Relaxed structures from a DFT study of a vacancy of Se in free-standing monolayer GaSe

They can include metastable forms and reference structures, such as a clean host or a free molecule. Learned potentials proposed many of the starting structures, and made any amorphous part.

A slab (Ga72Se71, charge -2), relaxed in rev-vdW-DF2:
143
Lattice="22.7553 0 0 -11.3777 19.7067 0 0 0 21" pbc="T T F"
Se -0.094 2.136 7.976
Se 18.904 2.182 7.997
Se -1.891 5.531 8.049
Se -9.43 18.589 8.049
Se 9.445 18.565 7.999
Se 15.145 2.199 8.139
Se 17.056 5.481 8.115
Se -3.797 8.78 8.122
Se 15.154 8.757 8.13
Se -5.685 12.046 8.118
Se 13.263 12.031 8.131
Se -1.886 12.051 8.143
Se -7.569 15.313 8.122
Se -3.779 15.332 8.142
Se 3.795 15.321 8.148
Se 7.58 15.301 8.14
Se 11.377 15.315 8.116
Se 1.893 18.616 8.147
Se 5.678 18.605 8.108
Se 3.709 2.185 8.234
Se 7.532 2.19 8.203
Se 11.345 2.192 8.177
Se 1.849 5.404 8.233
Se 5.632 5.441 8.22
Se 9.437 5.459 8.192
Se 13.244 5.468 8.153
Se 3.765 8.71 8.206
Se 7.549 8.728 8.193
Se 11.347 8.742 8.162
Se 0.006 8.758 8.16
Se 1.903 12.038 8.164
Se 5.675 12.013 8.179
Se 9.461 12.021 8.154
Se 0.01 15.332 8.154
Se -5.686 18.617 8.158
Se -1.896 18.619 8.163
Ga 18.999 0.021 9.219
Ga 15.187 0.004 9.305
Ga 13.263 3.276 9.334
Ga 17.103 3.266 9.272
Ga 20.816 3.289 9.27
Ga -3.763 6.559 9.27
Ga 11.348 6.551 9.342
Ga 15.168 6.559 9.303
Ga -1.891 9.85 9.315
Ga 9.45 9.837 9.343
Ga 13.259 9.845 9.314
Ga -5.691 9.857 9.297
Ga -7.584 13.136 9.297
Ga -3.79 13.139 9.309
Ga 0.007 13.139 9.329
Ga 3.791 13.14 9.341
Ga 7.572 13.132 9.336
Ga 11.367 13.143 9.305
Ga -5.689 16.429 9.314
Ga -1.891 16.427 9.328
Ga 1.909 16.429 9.326
Ga 5.7 16.434 9.306
Ga -9.475 16.454 9.27
Ga 9.483 16.463 9.274
Ga 0.001 19.704 9.34
Ga 11.361 19.668 9.271
Ga 1.682 3.16 9.441
Ga 5.598 3.247 9.417
Ga 9.435 3.264 9.368
Ga -0.037 6.547 9.363
Ga 3.714 6.507 9.418
Ga 7.523 6.533 9.378
Ga 1.882 9.843 9.356
Ga 5.648 9.822 9.37
Ga -7.621 19.686 9.361
Ga -3.807 19.699 9.354
Ga 19.099 0.079 11.686
Ga 17.209 3.283 11.734
Ga -3.778 6.589 11.73
Ga -9.457 16.429 11.73
Ga 9.551 16.547 11.736
Ga 3.788 0.009 11.832
Ga 11.405 0 11.798
Ga 15.235 0.019 11.762
Ga 0.301 0.272 11.754
Ga 0.973 2.759 11.806
Ga 9.439 3.259 11.827
Ga 13.305 3.277 11.791
Ga -1.517 3.415 11.752
Ga 7.511 6.526 11.836
Ga 11.351 6.549 11.8
Ga 0.002 6.559 11.834
Ga 15.174 6.557 11.759
Ga 5.645 9.826 11.829
Ga 9.451 9.841 11.801
Ga 13.261 9.847 11.772
Ga -5.694 9.866 11.752
Ga -1.89 9.859 11.774
Ga 1.889 9.856 11.814
Ga -7.578 13.13 11.752
Ga -3.787 13.141 11.767
Ga 0.014 13.147 11.787
Ga 11.369 13.149 11.761
Ga 3.806 13.16 11.799
Ga 7.594 13.167 11.793
Ga -5.68 16.425 11.772
Ga -1.88 16.429 11.787
Ga 1.929 16.441 11.785
Ga 5.738 16.468 11.763
Ga -3.792 19.699 11.812
Ga 5.519 3.216 11.877
Ga 3.648 6.45 11.878
Se 9.639 18.761 12.849
Se 15.252 2.211 12.922
Se 19.169 2.253 12.85
Se 17.081 5.479 12.908
Se -3.814 8.786 12.923
Se 15.167 8.756 12.933
Se -5.688 12.045 12.941
Se 13.27 12.043 12.933
Se -1.894 12.058 12.949
Se -7.573 15.298 12.923
Se -3.778 15.323 12.949
Se 11.39 15.34 12.909
Se 7.643 15.387 12.923
Se 5.795 18.673 12.895
Se 3.596 2.16 12.957
Se 7.54 2.17 12.996
Se 11.393 2.188 12.972
Se 1.768 5.314 12.961
Se 5.626 5.436 13.024
Se 9.456 5.461 12.99
Se 13.275 5.475 12.958
Se -1.953 5.574 12.985
Se 3.752 8.725 12.997
Se 7.562 8.742 12.991
Se -0.012 8.793 12.977
Se 11.366 8.752 12.962
Se 9.483 12.044 12.959
Se 1.909 12.069 12.975
Se 5.695 12.055 12.973
Se 0.026 15.342 12.959
Se 3.837 15.364 12.955
Se -9.424 18.518 12.982
Se -5.664 18.585 12.975
Se -1.866 18.609 12.974
Se 1.951 18.631 12.955
